Relaxed surfaces of KYZrO4 (Pmmn)

Miller indices refer to the conventional cell with roughly a = 12.5 Å, b = 6.7 Å, c = 5.8 Å. A slab's termination, or an adsorbate's site, needn't be the most stable one. Unless it was free, the lattice is the bulk crystal's, which may come from another functional.

A (100) slab (8 K, 32 O, 8 Y and 8 Zr atoms), relaxed in r2SCAN:
56
Lattice="6.62 0 0 0 11.59 0 0 0 28.4331" pbc="T T F"
K 4.965 1.878 8.083
K 1.655 7.707 8.086
O 3.35 1.051 9.94
O 6.58 1.051 9.94
O 4.965 3.619 9.916
O 0.083 6.845 9.913
O 3.227 6.845 9.913
O 1.655 9.453 9.951
O 4.965 9.48 10.014
O 1.655 3.714 10.066
Y 4.965 5.715 10.694
Y 1.655 11.526 10.893
Y 4.965 11.506 10.993
Zr 0.006 2.833 11.079
Zr 3.304 2.833 11.079
Y 1.655 5.732 11.112
Zr 3.329 8.622 11.057
Zr 6.601 8.622 11.057
O 3.386 4.683 12.044
O 6.544 4.683 12.044
O 4.965 7.65 11.995
O 1.655 1.946 12.076
O 4.965 1.928 12.092
O 1.655 7.79 12.11
O 0.027 10.45 12.062
O 3.283 10.45 12.062
K 4.965 5.874 14.092
K 1.655 9.506 14.173
K 4.965 0.079 14.341
K 1.655 3.711 14.26
O 1.655 1.995 16.323
O 4.965 7.723 16.342
O 4.965 1.855 16.438
O 0.027 4.655 16.371
O 3.283 4.655 16.371
O 1.655 7.741 16.358
O 3.386 10.478 16.389
O 6.544 10.478 16.389
Y 1.655 11.527 17.322
Zr 3.329 2.827 17.376
Zr 6.601 2.827 17.376
Y 4.965 5.711 17.44
Zr 0.006 8.628 17.354
Zr 3.304 8.628 17.354
Y 1.655 5.731 17.54
Y 4.965 11.51 17.74
O 4.965 3.685 18.419
O 1.655 9.509 18.367
O 0.083 1.05 18.52
O 3.227 1.05 18.52
O 1.655 3.658 18.482
O 3.35 6.846 18.493
O 6.58 6.846 18.493
O 4.965 9.414 18.517
K 1.655 1.912 20.348
K 4.965 7.673 20.35

A (221) slab (16 K, 64 O, 16 Y and 16 Zr atoms), relaxed in r2SCAN with the first 46 atoms held:
112
Lattice="13.3474 0 0 -3.2834 14.0983 0 0 0 26.1952" pbc="T T F"
O 5.917 8.936 11.299
O -0.66 9.042 11.286
O 2.474 8.964 11.442
O 9.098 9 11.362
K 0.715 11.314 11.44
Y 5.866 0.435 11.71
Y 4.198 7.478 11.723
Zr 2.516 0.586 11.785
Zr 9.19 0.586 11.785
Zr 0.874 7.635 11.785
Zr 7.548 7.635 11.785
Y 10.898 7.792 11.848
Y 12.514 0.737 11.861
K 1.033 3.956 12.131
O -0.726 6.306 12.129
O 5.998 6.27 12.209
O 2.409 6.228 12.284
O 9.179 6.334 12.271
O 7.59 1.218 13.004
O -0.66 12.944 13.029
O 4.147 1.093 13.078
O 0.966 1.182 13.085
K 5.812 3.515 13.119
K 4.252 10.583 13.076
O 9.098 12.917 13.111
O 5.917 13.006 13.117
O 10.724 1.154 13.166
O 2.474 12.881 13.191
O 0.885 7.764 13.924
O 7.655 7.871 13.911
O 4.066 7.828 13.986
O 10.79 7.792 14.066
K 9.031 10.142 14.065
Y -0.834 6.306 14.348
Y -2.45 13.361 14.334
Zr 2.516 6.463 14.41
Zr 9.19 6.463 14.41
Zr 0.874 13.512 14.41
Zr 7.548 13.512 14.41
Y 5.866 6.62 14.472
Y 4.198 13.663 14.485
K 9.349 2.784 14.755
O 0.966 5.098 14.833
O 7.59 5.134 14.753
O 10.724 5.056 14.909
O 4.147 5.162 14.896
O 2.374 0.859 7.907
O 9.015 1.102 7.86
K 4.538 12.537 7.869
O 6.026 0.678 8.046
K -0.838 12.189 7.979
O 12.639 0.402 8.127
O 7.469 9.893 8.561
O 0.714 10.034 8.673
O 11.006 10.025 8.745
O 4.335 10.116 8.767
Y 4.181 1.34 8.988
Y 10.859 1.305 8.963
Zr 0.812 1.199 9.085
Zr 7.519 1.418 9.115
Y 9.224 8.743 9.151
Y 2.543 8.926 9.21
Zr -0.798 8.837 9.281
Zr 5.87 8.976 9.298
O 4.349 7.474 9.489
O 10.996 7.432 9.611
K 9.006 12.055 9.639
K 5.974 5.148 9.691
O 7.463 7.362 9.723
O 0.849 7.484 9.711
O 5.918 2.322 10.234
O 12.613 2.285 10.165
O 2.426 2.097 10.412
O 9.184 2.188 10.425
O 4.367 13.995 10.446
O 0.789 13.915 10.519
O -2.393 13.925 10.557
O 7.504 14.026 10.6
K 10.722 4.549 10.753
K -0.658 9.55 15.442
O 2.56 0.072 15.595
O 12.457 0.173 15.639
O 5.697 0.103 15.749
O 9.275 0.183 15.676
O 0.88 11.911 15.77
O 7.638 12.001 15.783
O -2.549 11.814 16.03
O 4.146 11.776 15.961
O 9.215 6.615 16.484
O 2.601 6.736 16.472
K 4.09 8.951 16.504
K 1.058 2.044 16.556
O -0.932 6.666 16.584
O 5.715 6.624 16.706
Zr 4.194 5.122 16.897
Zr 10.862 5.261 16.915
Y 7.521 5.172 16.985
Y 0.84 5.355 17.044
Zr 2.545 12.68 17.08
Zr 9.252 12.899 17.11
Y -0.795 12.793 17.232
Y 5.883 12.758 17.208
O 5.729 3.983 17.428
O -0.942 4.074 17.45
O 9.35 4.064 17.522
O 2.595 4.205 17.634
O 4.038 13.42 18.149
O -2.575 13.697 18.068
K 10.902 1.909 18.216
K 5.526 1.561 18.326
O 1.049 12.996 18.335
O 7.69 13.239 18.288

A (101) slab (8 K, 32 O, 8 Y and 8 Zr atoms), relaxed in r2SCAN with the first 23 atoms held:
56
Lattice="6.62 0 0 0 14.1173 0 0 0 26.173" pbc="T T F"
O 1.655 2.475 11.235
O 4.965 2.513 11.374
Y 4.965 8.088 11.624
Zr 0 1.189 11.68
Zr 3.31 1.189 11.68
Y 1.655 8.408 11.735
O 1.655 13.983 11.985
O 4.965 14.021 12.124
K 4.965 11.202 12.958
O 4.965 6.41 13.128
O 1.655 6.539 13.064
O 3.361 8.782 13.109
O 6.569 8.782 13.109
K 4.965 3.811 13.696
O 0.051 1.424 13.774
O 3.259 1.424 13.774
Y 1.655 13.969 14.239
Zr 0 7.059 14.322
Zr 3.31 7.059 14.322
Y 4.965 0.148 14.404
K 1.655 10.306 14.948
O 3.361 12.693 14.869
O 6.569 12.693 14.869
O 4.965 8.485 7.833
O 1.655 8.7 7.775
K 4.965 5.678 7.884
O 3.319 3.682 8.597
O 6.611 3.682 8.597
Zr 0.005 8.988 8.912
Zr 3.305 8.988 8.912
Y 1.655 2.394 9
Y 4.965 2.449 9.151
O 0.016 0.907 9.642
O 3.294 0.907 9.642
K 1.655 12.755 9.721
O 4.965 9.814 10.1
O 1.655 9.95 10.061
O 0.072 7.552 10.248
O 3.238 7.552 10.248
K 1.655 5.252 10.39
K 1.655 3.547 14.554
O 1.655 7.815 15.438
O 0.056 5.403 15.524
O 3.254 5.403 15.524
O 4.965 7.668 15.502
O 1.655 0.031 16.553
O 4.965 0.069 16.632
Zr 3.317 12.815 16.865
Zr 6.613 12.815 16.865
Y 4.965 5.992 17.027
Y 1.655 6.404 17.141
O 1.655 11.668 17.279
O 4.965 11.727 17.472
O 3.408 6.795 18.172
O 6.523 6.795 18.172
K 4.965 8.982 18.36

A (111) slab (12 K, 48 O, 12 Y and 12 Zr atoms), relaxed in r2SCAN with the first 32 atoms held:
84
Lattice="8.7981 0 0 3.8169 13.5916 0 0 0 28.793" pbc="T T F"
O 0.752 1.268 12.307
Zr 4.399 0 12.703
Zr 1.908 6.796 12.703
O 8.846 7.858 12.654
O 3.769 5.734 12.753
O 11.863 12.324 13.1
O 6.186 0.873 13.497
O 9.55 5.33 13.683
Y 7.543 6.283 13.692
Y 5.072 13.086 13.671
O 5.632 7.54 13.852
O 8.846 12.079 14.084
K 3.656 9.678 14.225
O 3.166 0.59 14.309
O 2.612 7.272 14.669
K 7.584 9.506 14.735
K 1.214 2.687 14.802
Zr 4.399 6.096 14.768
Zr 10.707 12.892 14.768
O 6.186 4.921 14.868
O 5.632 11.603 15.228
K 5.142 2.514 15.312
O 8.75 0.114 15.453
O 3.166 4.652 15.685
Y 10.053 5.91 15.845
O 8.046 6.862 15.854
Y 7.543 12.699 15.866
O 11.41 11.32 16.04
O 9.55 13.461 16.437
Zr 6.89 5.397 16.833
O 5.03 6.459 16.784
Zr 4.399 12.193 16.833
O 6.609 0.594 7.85
Zr 8.189 1.247 8.803
O 6.879 13.539 9.119
Y 5.07 0.584 9.411
O 1.107 2.247 9.359
O 9.345 8.634 9.528
Y 2.42 7.476 9.607
O 4.291 6.591 9.707
K 6.279 11.086 9.804
O 3.876 13.412 9.962
O 6.959 1.946 10.186
Zr 2.018 0.849 10.559
K 4.804 4.1 10.833
O 9.998 6.232 10.808
Zr 8.15 7.654 10.773
O 6.559 8.775 10.875
O 9.471 12.976 11.106
O 3.873 1.54 11.226
K 8.901 3.91 11.212
O 6.99 6.048 11.502
Y 5.056 7.327 11.566
O 2.939 8.281 11.621
K 10.115 10.511 11.581
Y 7.565 0.458 11.776
O 6.465 12.763 11.945
O 8.714 4.355 16.924
O 7.975 10.989 17.335
O 6.14 13.259 17.586
Y 3.716 4.912 17.772
O 5.72 3.933 17.931
O 1.844 6.14 17.936
Y 10.021 11.587 17.928
K 3.899 8.312 18.162
O 5.062 10.774 18.221
O 12.002 12.803 18.505
K 6.4 1.284 18.624
O 7.539 5.906 18.867
Zr 6.938 11.957 18.93
Zr 9.289 4.763 19.015
O 2.456 3.688 19.257
O 10.977 10.128 19.261
O 8.708 12.648 19.361
K 9.349 8.041 19.528
K 1.224 1.278 19.612
O 8.12 3.338 19.809
O 4.311 5.837 19.765
Y 3.836 11.333 19.896
Y 6.247 4.452 20.023
O 5.745 12.154 20.512
Zr 3.112 4.743 20.829
O 10.041 5.574 20.779
O 4.702 3.774 21.458

A (021) slab (16 K, 64 O, 16 Y and 16 Zr atoms), relaxed in r2SCAN with the first 38 atoms held:
112
Lattice="12.8731 0 0 0 13.3474 0 0 0 26.3007" pbc="T T F"
Zr 0 2.516 11.713
Zr 6.437 2.516 11.713
K 9.655 5.812 11.69
Y 0.169 5.866 11.721
Y 6.268 5.866 11.721
Zr 0 9.19 11.713
Zr 6.437 9.19 11.713
Y 6.605 12.514 11.706
Y 12.704 12.514 11.706
K 3.218 12.567 11.737
O 1.074 10.79 12.569
O 5.363 10.79 12.569
O 0.99 0.885 12.687
O 5.447 0.885 12.687
O 1.074 4.066 12.657
O 5.363 4.066 12.657
O 1.082 7.655 12.743
O 5.355 7.655 12.743
K 9.655 1.033 12.772
K 3.218 9.031 13.528
O 7.518 2.409 13.558
O 11.792 2.409 13.558
O 7.51 5.998 13.644
O 11.799 5.998 13.644
O 7.426 9.179 13.613
O 11.883 9.179 13.613
O 7.51 12.622 13.732
O 11.799 12.622 13.732
Zr 0 0.874 14.587
Zr 6.437 0.874 14.587
Y 6.605 4.198 14.58
Y 12.704 4.198 14.58
K 3.218 4.252 14.611
Zr 0 7.548 14.587
Zr 6.437 7.548 14.587
K 9.655 10.844 14.564
Y 0.169 10.898 14.595
Y 6.268 10.898 14.595
K 9.655 0.989 7.345
O 7.323 2.594 7.895
O 11.987 2.594 7.895
O 7.341 9.328 7.931
O 11.969 9.328 7.931
O 7.55 5.742 8.066
O 11.759 5.742 8.066
O 7.567 12.505 8.06
O 11.743 12.505 8.06
Y 6.588 7.496 8.786
Y 12.722 7.496 8.786
Y 6.467 0.876 8.854
Y 12.842 0.876 8.854
Zr 6.801 4.195 8.936
Zr 12.509 4.195 8.936
Zr 6.787 10.926 8.902
Zr 12.522 10.926 8.902
K 3.218 10.736 9.281
K 9.655 9.082 9.633
O 1.093 5.734 9.694
O 5.343 5.734 9.694
O 1.056 12.335 9.72
O 5.38 12.335 9.72
O 1 2.614 9.924
O 5.437 2.614 9.924
O 1.09 9.209 9.914
O 5.347 9.209 9.914
K 3.218 7.415 10.38
K 3.218 3.86 10.506
O 7.619 10.71 10.74
O 11.691 10.71 10.74
O 7.503 0.956 10.786
O 11.807 0.956 10.786
O 7.549 4.156 10.834
O 11.761 4.156 10.834
O 7.474 7.6 10.79
O 11.835 7.6 10.79
O 1.038 2.464 15.511
O 5.399 2.464 15.511
O 1.112 5.908 15.467
O 5.324 5.908 15.467
O 1.066 9.108 15.515
O 5.37 9.108 15.515
O 1.182 12.701 15.561
O 5.254 12.701 15.561
K 9.655 6.204 15.794
K 9.655 2.649 15.921
O 7.526 0.855 16.387
O 11.784 0.855 16.387
O 7.436 7.45 16.377
O 11.873 7.45 16.377
O 7.53 4.33 16.606
O 11.78 4.33 16.606
O 7.493 11.076 16.581
O 11.817 11.076 16.581
K 3.218 0.982 16.668
K 9.655 12.676 17.02
Zr 0.364 5.869 17.365
Zr 6.072 5.869 17.365
Y 0.031 9.187 17.446
Y 6.406 9.187 17.446
Zr 0.351 12.485 17.399
Zr 6.086 12.485 17.399
Y 0.152 2.568 17.514
Y 6.285 2.568 17.514
O 1.114 4.322 18.235
O 5.323 4.322 18.235
O 1.13 10.906 18.24
O 5.307 10.906 18.24
O 0.904 0.736 18.37
O 5.532 0.736 18.37
O 0.886 7.47 18.405
O 5.55 7.47 18.405
K 3.218 9.075 18.956
